Relaxed structures: amorphous Y0.7In0.3O1.5 on 4H-SiC

The learned potential PET-MAD made the insulator by melting and quenching. DFT then relaxed each cell, the stacks only partly.

A periodic stack with two interfaces, and hydrogen caps where the channel is cut (C120H24In12O72Si120Y28), relaxed in r2SCAN:
376
Lattice="9.2284 5.328 0 -9.2284 5.328 0 0 0 47.2965" pbc="T T T"
Si -1.52 2.672 0.006
Si -3.065 5.313 -0.001
C 0.025 1.792 0.623
C 3.091 1.797 0.632
C -4.616 4.44 0.641
C -1.522 4.433 0.65
C 1.533 4.448 0.633
C 4.597 4.43 0.594
C -7.707 4.476 0.646
C 7.675 4.455 0.614
C -3.051 7.091 0.642
C 0.002 7.119 0.591
C 3.071 7.136 0.586
C 6.149 7.103 0.602
Si -3.078 1.78 2.491
Si 0.008 1.782 2.495
Si 3.077 1.787 2.5
Si -4.615 4.442 2.503
Si -1.534 4.443 2.512
Si 1.535 4.443 2.502
Si 4.611 4.44 2.491
Si 7.689 4.448 2.494
Si -7.694 4.452 2.506
Si -3.071 7.106 2.508
Si 0 7.11 2.488
Si 3.075 7.117 2.486
C -1.538 0.888 3.142
C 1.538 0.888 3.142
C -6.152 3.552 3.142
C -3.076 3.552 3.142
C 0 3.552 3.142
C 3.076 3.552 3.142
C 6.152 3.552 3.142
C -4.614 6.216 3.142
C -1.538 6.216 3.142
C 1.538 6.216 3.142
C 4.614 6.216 3.142
C 0 8.88 3.142
Si -1.538 0.888 5.036
Si 1.538 0.888 5.036
Si -6.152 3.552 5.036
Si -3.076 3.552 5.036
Si 0 3.552 5.036
Si 3.076 3.552 5.036
Si 6.152 3.552 5.036
Si -4.614 6.216 5.036
Si -1.538 6.216 5.036
Si 1.538 6.216 5.036
Si 4.614 6.216 5.036
Si 0 8.88 5.036
C -3.076 1.776 5.666
C 0 1.776 5.666
C 3.076 1.776 5.666
C -7.69 4.44 5.666
C -4.614 4.44 5.666
C -1.538 4.44 5.666
C 1.538 4.44 5.666
C 4.614 4.44 5.666
C 7.69 4.44 5.666
C -3.076 7.104 5.666
C 0 7.104 5.666
C 3.076 7.104 5.666
Si -3.076 1.776 7.554
Si 0 1.776 7.554
Si 3.076 1.776 7.554
Si -7.69 4.44 7.554
Si -4.614 4.44 7.554
Si -1.538 4.44 7.554
Si 1.538 4.44 7.554
Si 4.614 4.44 7.554
Si 7.69 4.44 7.554
Si -3.076 7.104 7.554
Si 0 7.104 7.554
Si 3.076 7.104 7.554
C 0 0 8.178
C -4.614 2.664 8.178
C -1.538 2.664 8.178
C 1.538 2.664 8.178
C 4.614 2.664 8.178
C -6.152 5.328 8.178
C -3.076 5.328 8.178
C 0 5.328 8.178
C 3.076 5.328 8.178
C 6.152 5.328 8.178
C -1.538 7.992 8.178
C 1.538 7.992 8.178
Si 0 0 10.071
Si -4.614 2.664 10.071
Si -1.538 2.664 10.071
Si 1.538 2.664 10.071
Si 4.614 2.664 10.071
Si -6.152 5.328 10.071
Si -3.076 5.328 10.071
Si 0 5.328 10.071
Si 3.076 5.328 10.071
Si 6.152 5.328 10.071
Si -1.538 7.992 10.071
Si 1.538 7.992 10.071
C -3.076 1.776 10.702
C 0 1.776 10.702
C 3.076 1.776 10.702
C -7.69 4.44 10.702
C -4.614 4.44 10.702
C -1.538 4.44 10.702
C 1.538 4.44 10.702
C 4.614 4.44 10.702
C 7.69 4.44 10.702
C -3.076 7.104 10.702
C 0 7.104 10.702
C 3.076 7.104 10.702
H -3.076 1.776 11.772
H 0 1.776 11.772
H 3.076 1.776 11.772
H -7.69 4.44 11.772
H -4.614 4.44 11.772
H -1.538 4.44 11.772
H 1.538 4.44 11.772
H 4.614 4.44 11.772
H 7.69 4.44 11.772
H -3.076 7.104 11.772
H 0 7.104 11.772
H 3.076 7.104 11.772
H -3.076 1.776 15.632
H 0 1.776 15.632
H 3.076 1.776 15.632
H -7.69 4.44 15.632
H -4.614 4.44 15.632
H -1.538 4.44 15.632
H 1.538 4.44 15.632
H 4.614 4.44 15.632
H 7.69 4.44 15.632
H -3.076 7.104 15.632
H 0 7.104 15.632
H 3.076 7.104 15.632
C -3.076 1.776 16.702
C 0 1.776 16.702
C 3.076 1.776 16.702
C -7.69 4.44 16.702
C -4.614 4.44 16.702
C -1.538 4.44 16.702
C 1.538 4.44 16.702
C 4.614 4.44 16.702
C 7.69 4.44 16.702
C -3.076 7.104 16.702
C 0 7.104 16.702
C 3.076 7.104 16.702
Si 0 0 17.333
Si -4.614 2.664 17.333
Si -1.538 2.664 17.333
Si 1.538 2.664 17.333
Si 4.614 2.664 17.333
Si -6.152 5.328 17.333
Si -3.076 5.328 17.333
Si 0 5.328 17.333
Si 3.076 5.328 17.333
Si 6.152 5.328 17.333
Si -1.538 7.992 17.333
Si 1.538 7.992 17.333
C 0 0 19.227
C -4.614 2.664 19.227
C -1.538 2.664 19.227
C 1.538 2.664 19.227
C 4.614 2.664 19.227
C -6.152 5.328 19.227
C -3.076 5.328 19.227
C 0 5.328 19.227
C 3.076 5.328 19.227
C 6.152 5.328 19.227
C -1.538 7.992 19.227
C 1.538 7.992 19.227
Si -3.076 1.776 19.85
Si 0 1.776 19.85
Si 3.076 1.776 19.85
Si -7.69 4.44 19.85
Si -4.614 4.44 19.85
Si -1.538 4.44 19.85
Si 1.538 4.44 19.85
Si 4.614 4.44 19.85
Si 7.69 4.44 19.85
Si -3.076 7.104 19.85
Si 0 7.104 19.85
Si 3.076 7.104 19.85
C -3.076 1.776 21.738
C 0 1.776 21.738
C 3.076 1.776 21.738
C -7.69 4.44 21.738
C -4.614 4.44 21.738
C -1.538 4.44 21.738
C 1.538 4.44 21.738
C 4.614 4.44 21.738
C 7.69 4.44 21.738
C -3.076 7.104 21.738
C 0 7.104 21.738
C 3.076 7.104 21.738
Si -1.538 0.888 22.369
Si 1.538 0.888 22.369
Si -6.152 3.552 22.369
Si -3.076 3.552 22.369
Si 0 3.552 22.369
Si 3.076 3.552 22.369
Si 6.152 3.552 22.369
Si -4.614 6.216 22.369
Si -1.538 6.216 22.369
Si 1.538 6.216 22.369
Si 4.614 6.216 22.369
Si 0 8.88 22.369
C -1.538 0.888 24.262
C 1.538 0.888 24.262
C -6.152 3.552 24.262
C -3.076 3.552 24.262
C 0 3.552 24.262
C 3.076 3.552 24.262
C 6.152 3.552 24.262
C -4.614 6.216 24.262
C -1.538 6.216 24.262
C 1.538 6.216 24.262
C 4.614 6.216 24.262
C 0 8.88 24.262
Si -3.078 1.783 24.855
Si 0.004 1.78 24.904
Si -7.689 4.444 24.944
Si -4.615 4.44 24.908
Si -1.531 4.448 24.892
Si 1.531 4.438 24.909
Si 4.607 4.433 24.871
Si -6.15 7.098 24.915
Si -3.072 7.104 24.912
Si -0.003 7.096 24.917
Si 3.068 7.104 24.902
Si -1.53 9.761 24.88
C -1.526 4.442 26.743
C -0.009 1.772 26.772
C -4.604 4.414 26.778
C 1.533 4.406 26.782
C 4.603 4.415 26.795
C -6.147 7.081 26.79
C -3.064 7.105 26.776
C -0.005 7.077 26.791
C 3.064 7.074 26.77
C 6.143 7.098 26.753
C -1.532 9.748 26.813
C 1.527 9.759 26.872
Si 6.146 5.317 27.063
Si 1.535 2.635 27.447
Si -1.543 2.696 27.392
Si -3.053 5.338 27.421
Si 3.047 5.307 27.425
Si 4.588 7.97 27.421
Si -0.031 0.044 27.49
Si -6.108 5.324 27.467
Si 0 5.307 27.455
Si 1.532 7.942 27.466
Si -4.604 7.953 27.485
Si -1.531 7.959 27.506
O -1.68 2.739 28.967
O 3.044 5.228 29.036
O -3.008 5.373 29
O 4.585 7.874 29.024
O -0.149 0.131 29.112
O 1.504 2.546 29.071
O -6.011 5.299 29.105
O 0.074 5.272 29.082
O 1.559 7.832 29.088
O -4.617 7.971 29.067
O -1.421 8.017 29.099
Y 1.454 9.716 30.297
In 1.545 4.179 30.361
Y -3.895 4.178 30.49
In -0.388 6.879 30.494
Y 3.489 6.685 30.627
In -5.638 6.995 30.591
Y -0.909 1.802 30.675
O 3.204 8.716 31.343
O -2.961 2.429 31.369
O 3.269 3.52 31.489
O 1.42 5.999 31.486
O -7.438 6.164 31.501
O 0.228 3.271 31.834
O -4.335 5.887 31.832
O 0.177 8.608 31.767
O -1.437 5.771 31.945
O 4.197 6.116 32.629
O -1.102 0.826 32.774
Y 0.929 1.605 33.298
Y 0.224 5.108 33.277
Y 6.03 7.132 33.339
Y 2.369 8.456 33.3
Y 3.919 4.172 33.401
In -2.917 5.878 33.429
Y -0.991 9.317 33.457
O 6.094 4.535 34.031
O 1.914 3.471 34.084
O -1.989 3.856 34.088
O 1.004 10.068 34.209
O -4.959 2.985 34.296
O -0.983 7.137 34.277
O 1.847 6.542 34.423
O -4.073 6.612 34.926
O 0.232 1.838 35.671
In 0.325 7.001 35.848
Y 3.604 7.026 35.825
In -1.469 3.009 35.886
O 0.099 4.737 36.045
O 3.735 4.705 36.032
In 6.046 4.65 36.082
In 1.856 3.369 36.151
O 6.008 6.837 36.194
Y -8.312 5.165 36.391
O 1.892 8.44 36.386
O -1.114 9.507 36.504
Y -4.368 6.156 36.923
O -6.589 6.796 37.08
O 5.484 3.428 37.759
O -4.957 4.12 37.781
O -2.332 6.199 37.805
O -1.632 3.092 38.011
O 0.311 7.081 38.029
Y -0.511 5.004 38.225
O 3.775 6.704 38.166
In -3.649 2.586 38.254
O 1.797 3.833 38.331
Y -1.625 8.183 38.277
In 3.806 4.601 38.365
Y 2.238 8.335 38.583
O -8.013 4.957 38.84
Y 1.841 1.728 39.182
O -3.522 2.265 40.334
O 4.393 4.697 40.346
O -0.85 4.896 40.364
O -1.248 8.6 40.389
O 0.225 1.585 40.58
O 1.905 7.45 40.566
Y -1.487 2.9 40.9
Y 0.31 10.095 41.205
Y 3.905 6.662 41.31
Y 0.146 6.451 41.424
Y 6.205 4.169 41.552
In -5.163 6.554 41.68
O 7.905 4.991 42.659
O -4.007 8.081 42.839
O 1.055 4.941 42.851
O 5.201 5.624 42.886
O -1.619 2.9 42.987
O -4.34 5.289 43.05
O 1.437 9.752 42.989
O 3.189 7.363 43.232
O -0.587 7.304 43.281
Y -5.898 4.082 44.114
Y -2.987 1.777 44.274
Y 0.064 3.477 44.301
Y 1.516 6.479 44.331
Y -2.824 6.709 44.26
In -0.286 9.28 44.25
Y 4.382 4.259 44.416
O -0.119 0.103 45.64
O -4.549 2.73 45.588
O 1.603 2.763 45.612
O 0.031 5.28 45.632
O 5.985 5.316 45.61
O 2.977 5.376 45.648
O -4.406 7.884 45.645
O -1.586 8.069 45.627
O 1.488 8.224 45.634
O -1.498 2.651 45.684
O -2.995 5.237 45.702
O -6.159 5.404 45.709
Si -0.013 0.047 47.239
Si -4.603 2.705 47.22
Si 1.57 2.686 47.223
Si -0.007 5.333 47.269
Si 6.132 5.332 47.252
Si -6.154 5.372 47.287
Si 3.044 5.355 47.291
Si -4.579 7.956 47.273
Si -1.546 8.025 47.255
Si 1.525 8.076 47.27

A periodic stack with two interfaces, and hydrogen caps where the channel is cut (C120H24In12O72Si120Y28), relaxed in r2SCAN:
376
Lattice="9.2284 5.328 0 -9.2284 5.328 0 0 0 46.8638" pbc="T T T"
C -0.006 1.75 0.621
C -4.638 4.4 0.636
C -1.56 4.411 0.63
C 1.536 4.419 0.592
C 4.63 4.427 0.621
C -6.139 7.1 0.618
C -3.068 7.069 0.614
C -0.001 7.067 0.626
C 3.06 7.067 0.613
C 6.147 7.086 0.63
C -1.527 9.747 0.639
C 1.536 9.722 0.577
Si -3.077 1.781 2.497
Si -0.004 1.776 2.498
Si 3.079 1.782 2.502
Si -4.617 4.436 2.502
Si -1.542 4.441 2.498
Si 1.538 4.443 2.485
Si 4.617 4.445 2.497
Si 7.692 4.443 2.506
Si -3.074 7.101 2.497
Si 0.003 7.103 2.496
Si 3.072 7.104 2.489
Si 1.536 9.759 2.482
C -1.538 0.888 3.142
C 1.538 0.888 3.142
C -6.152 3.552 3.142
C -3.076 3.552 3.142
C 0 3.552 3.142
C 3.076 3.552 3.142
C 6.152 3.552 3.142
C -4.614 6.216 3.142
C -1.538 6.216 3.142
C 1.538 6.216 3.142
C 4.614 6.216 3.142
C 0 8.88 3.142
Si -1.538 0.888 5.036
Si 1.538 0.888 5.036
Si -6.152 3.552 5.036
Si -3.076 3.552 5.036
Si 0 3.552 5.036
Si 3.076 3.552 5.036
Si 6.152 3.552 5.036
Si -4.614 6.216 5.036
Si -1.538 6.216 5.036
Si 1.538 6.216 5.036
Si 4.614 6.216 5.036
Si 0 8.88 5.036
C -3.076 1.776 5.666
C 0 1.776 5.666
C 3.076 1.776 5.666
C -7.69 4.44 5.666
C -4.614 4.44 5.666
C -1.538 4.44 5.666
C 1.538 4.44 5.666
C 4.614 4.44 5.666
C 7.69 4.44 5.666
C -3.076 7.104 5.666
C 0 7.104 5.666
C 3.076 7.104 5.666
Si -3.076 1.776 7.554
Si 0 1.776 7.554
Si 3.076 1.776 7.554
Si -7.69 4.44 7.554
Si -4.614 4.44 7.554
Si -1.538 4.44 7.554
Si 1.538 4.44 7.554
Si 4.614 4.44 7.554
Si 7.69 4.44 7.554
Si -3.076 7.104 7.554
Si 0 7.104 7.554
Si 3.076 7.104 7.554
C 0 0 8.178
C -4.614 2.664 8.178
C -1.538 2.664 8.178
C 1.538 2.664 8.178
C 4.614 2.664 8.178
C -6.152 5.328 8.178
C -3.076 5.328 8.178
C 0 5.328 8.178
C 3.076 5.328 8.178
C 6.152 5.328 8.178
C -1.538 7.992 8.178
C 1.538 7.992 8.178
Si 0 0 10.071
Si -4.614 2.664 10.071
Si -1.538 2.664 10.071
Si 1.538 2.664 10.071
Si 4.614 2.664 10.071
Si -6.152 5.328 10.071
Si -3.076 5.328 10.071
Si 0 5.328 10.071
Si 3.076 5.328 10.071
Si 6.152 5.328 10.071
Si -1.538 7.992 10.071
Si 1.538 7.992 10.071
C -3.076 1.776 10.702
C 0 1.776 10.702
C 3.076 1.776 10.702
C -7.69 4.44 10.702
C -4.614 4.44 10.702
C -1.538 4.44 10.702
C 1.538 4.44 10.702
C 4.614 4.44 10.702
C 7.69 4.44 10.702
C -3.076 7.104 10.702
C 0 7.104 10.702
C 3.076 7.104 10.702
H -3.076 1.776 11.772
H 0 1.776 11.772
H 3.076 1.776 11.772
H -7.69 4.44 11.772
H -4.614 4.44 11.772
H -1.538 4.44 11.772
H 1.538 4.44 11.772
H 4.614 4.44 11.772
H 7.69 4.44 11.772
H -3.076 7.104 11.772
H 0 7.104 11.772
H 3.076 7.104 11.772
H -3.076 1.776 15.632
H 0 1.776 15.632
H 3.076 1.776 15.632
H -7.69 4.44 15.632
H -4.614 4.44 15.632
H -1.538 4.44 15.632
H 1.538 4.44 15.632
H 4.614 4.44 15.632
H 7.69 4.44 15.632
H -3.076 7.104 15.632
H 0 7.104 15.632
H 3.076 7.104 15.632
C -3.076 1.776 16.702
C 0 1.776 16.702
C 3.076 1.776 16.702
C -7.69 4.44 16.702
C -4.614 4.44 16.702
C -1.538 4.44 16.702
C 1.538 4.44 16.702
C 4.614 4.44 16.702
C 7.69 4.44 16.702
C -3.076 7.104 16.702
C 0 7.104 16.702
C 3.076 7.104 16.702
Si 0 0 17.333
Si -4.614 2.664 17.333
Si -1.538 2.664 17.333
Si 1.538 2.664 17.333
Si 4.614 2.664 17.333
Si -6.152 5.328 17.333
Si -3.076 5.328 17.333
Si 0 5.328 17.333
Si 3.076 5.328 17.333
Si 6.152 5.328 17.333
Si -1.538 7.992 17.333
Si 1.538 7.992 17.333
C 0 0 19.227
C -4.614 2.664 19.227
C -1.538 2.664 19.227
C 1.538 2.664 19.227
C 4.614 2.664 19.227
C -6.152 5.328 19.227
C -3.076 5.328 19.227
C 0 5.328 19.227
C 3.076 5.328 19.227
C 6.152 5.328 19.227
C -1.538 7.992 19.227
C 1.538 7.992 19.227
Si -3.076 1.776 19.85
Si 0 1.776 19.85
Si 3.076 1.776 19.85
Si -7.69 4.44 19.85
Si -4.614 4.44 19.85
Si -1.538 4.44 19.85
Si 1.538 4.44 19.85
Si 4.614 4.44 19.85
Si 7.69 4.44 19.85
Si -3.076 7.104 19.85
Si 0 7.104 19.85
Si 3.076 7.104 19.85
C -3.076 1.776 21.738
C 0 1.776 21.738
C 3.076 1.776 21.738
C -7.69 4.44 21.738
C -4.614 4.44 21.738
C -1.538 4.44 21.738
C 1.538 4.44 21.738
C 4.614 4.44 21.738
C 7.69 4.44 21.738
C -3.076 7.104 21.738
C 0 7.104 21.738
C 3.076 7.104 21.738
Si -1.538 0.888 22.369
Si 1.538 0.888 22.369
Si -6.152 3.552 22.369
Si -3.076 3.552 22.369
Si 0 3.552 22.369
Si 3.076 3.552 22.369
Si 6.152 3.552 22.369
Si -4.614 6.216 22.369
Si -1.538 6.216 22.369
Si 1.538 6.216 22.369
Si 4.614 6.216 22.369
Si 0 8.88 22.369
C -1.538 0.888 24.262
C 1.538 0.888 24.262
C -6.152 3.552 24.262
C -3.076 3.552 24.262
C 0 3.552 24.262
C 3.076 3.552 24.262
C 6.152 3.552 24.262
C -4.614 6.216 24.262
C -1.538 6.216 24.262
C 1.538 6.216 24.262
C 4.614 6.216 24.262
C 0 8.88 24.262
Si -3.074 1.777 24.915
Si 0.001 1.779 24.886
Si -7.689 4.448 24.903
Si -4.614 4.444 24.905
Si -1.543 4.441 24.869
Si 1.545 4.441 24.893
Si 4.614 4.445 24.939
Si 7.682 4.448 24.895
Si -6.138 7.108 24.909
Si -3.084 7.109 24.899
Si 0.002 7.111 24.87
Si 3.079 7.101 24.897
C -1.544 4.46 26.723
C 0.008 7.133 26.749
C -3.064 1.796 26.823
C 0.008 1.794 26.755
C 1.546 4.447 26.778
C -7.693 4.47 26.814
C -4.612 4.457 26.795
C 7.671 4.464 26.777
C -6.114 7.123 26.809
C -3.084 7.124 26.78
C 3.08 7.108 26.776
C 4.611 4.466 26.866
Si -0.014 5.342 27.28
Si -1.552 8.012 27.345
Si -0.038 0.038 27.413
Si -4.622 2.679 27.414
Si -1.509 2.713 27.391
Si 1.556 2.66 27.372
Si -6.136 5.356 27.427
Si -3.053 5.353 27.421
Si 1.561 8.006 27.36
Si 4.648 2.697 27.518
Si 3.054 5.355 27.514
Si 6.155 5.357 27.489
O -0.075 5.371 28.915
O 1.611 2.62 29.007
O -1.374 2.831 29.014
O -3.027 5.346 29.03
O 9.074 5.415 29.041
O -1.553 7.995 28.983
O 1.571 8.003 29.035
O 4.546 8.012 29.046
O -6.142 5.377 29.106
O 2.947 5.444 29.136
O 6.207 5.364 29.154
O -4.503 8.048 29.185
In -0.01 7.054 30.038
In 1.245 9.847 30.211
In -2.139 1.557 30.438
In 3.133 1.954 30.372
Y 0.48 3.892 30.361
Y -4.31 4.45 30.414
Y 3.456 6.917 30.7
Y -2.56 8.956 30.692
O -0.294 8.68 31.294
O 2.861 8.926 31.282
O -3.749 2.55 31.493
O -7.707 6.133 31.547
O -0.883 2.842 31.643
O 2.332 3.483 31.597
O 0.742 5.91 31.69
O -4.915 6.167 31.771
O 6.71 5.403 31.974
O -2.333 7.604 32.58
In 0.453 2.006 32.924
Y -6.567 4.879 33.021
O 3.593 6.522 33.101
In -0.333 7.108 33.122
Y 2.622 4.571 33.381
Y 5.889 6.901 33.465
In -3.906 6.841 33.618
O 0.935 8.618 33.982
O -1.192 1.601 34.218
O 3.875 2.967 34.198
O -4.791 5.057 34.245
O 1.011 3.492 34.37
O -7.921 5.979 34.372
Y -0.666 10.188 34.721
O -0.677 5.897 34.8
Y 2.532 7.492 35.165
O -3.233 2.948 35.348
Y -1.08 3.719 35.38
O 6.286 5.223 35.584
In 2.03 2.098 35.72
O 3.451 5.65 35.806
O -3.264 7.195 35.849
In 4.898 3.71 35.907
Y -4.194 4.943 36.296
O -0.125 9.861 36.749
O 1.213 7.322 36.808
O 3.725 8.495 36.757
O 0.217 2.662 36.903
O -6.266 5.869 36.853
Y 5.278 6.832 37.008
O 3.214 3.297 37.073
O -2.046 4.829 37.2
Y -1.078 6.941 37.161
In -0.585 0.907 37.807
Y 2.159 5.265 37.755
Y 1.927 9.3 37.852
O -2.243 1.918 38.397
O 0.155 5.748 38.611
Y 2.87 1.803 38.742
O 3.9 6.101 38.72
Y -0.952 3.963 38.995
O -8.268 5.871 39.087
O -1.619 7.937 39.104
O 1.643 3.59 39.414
O -5.758 5.106 39.529
O 1.753 8.211 39.805
O -4.716 7.824 40.173
O -1.867 5.194 40.514
Y -0.089 6.97 40.56
Y 6.499 3.78 40.707
Y 3.717 7.209 40.654
Y -4.048 5.5 40.807
Y -7.769 4.719 40.933
Y 3.074 4.114 40.991
O -0.496 9.25 41.399
O 4.917 5.306 41.49
O 2.085 6.043 41.599
O -4.52 3.489 41.668
O -2.859 8.492 42.74
O -0.345 6.823 42.841
O -4.554 6.068 42.874
O 2.005 9.473 42.899
O 2.932 3.57 43.007
Y -5.142 4.029 43.74
Y -0.024 8.928 43.69
Y 4.961 4.566 43.761
Y 1.439 5.803 43.821
Y -2.378 6.615 43.807
In -0.172 1.8 43.987
In -6.035 7.139 44.055
O 1.447 7.776 45.126
O 1.525 2.54 45.208
O -1.551 2.656 45.209
O -3.227 5.21 45.217
O -0.094 5.262 45.202
O 3.151 5.292 45.175
O 6.241 5.317 45.227
O -6.137 5.395 45.233
O 4.531 7.9 45.213
O -4.5 8.03 45.201
O -1.487 7.987 45.239
O -0.015 10.613 45.193
Si 1.527 2.645 46.847
Si -1.555 2.661 46.807
Si -3.108 5.28 46.822
Si -0.038 5.3 46.81
Si 3.1 5.315 46.802
Si 6.183 5.337 46.822
Si 1.528 7.935 46.758
Si -4.577 7.998 46.848
Si 4.604 7.96 46.806
Si -0.008 10.642 46.825
Si -6.154 5.326 46.858
Si -1.526 7.985 46.858
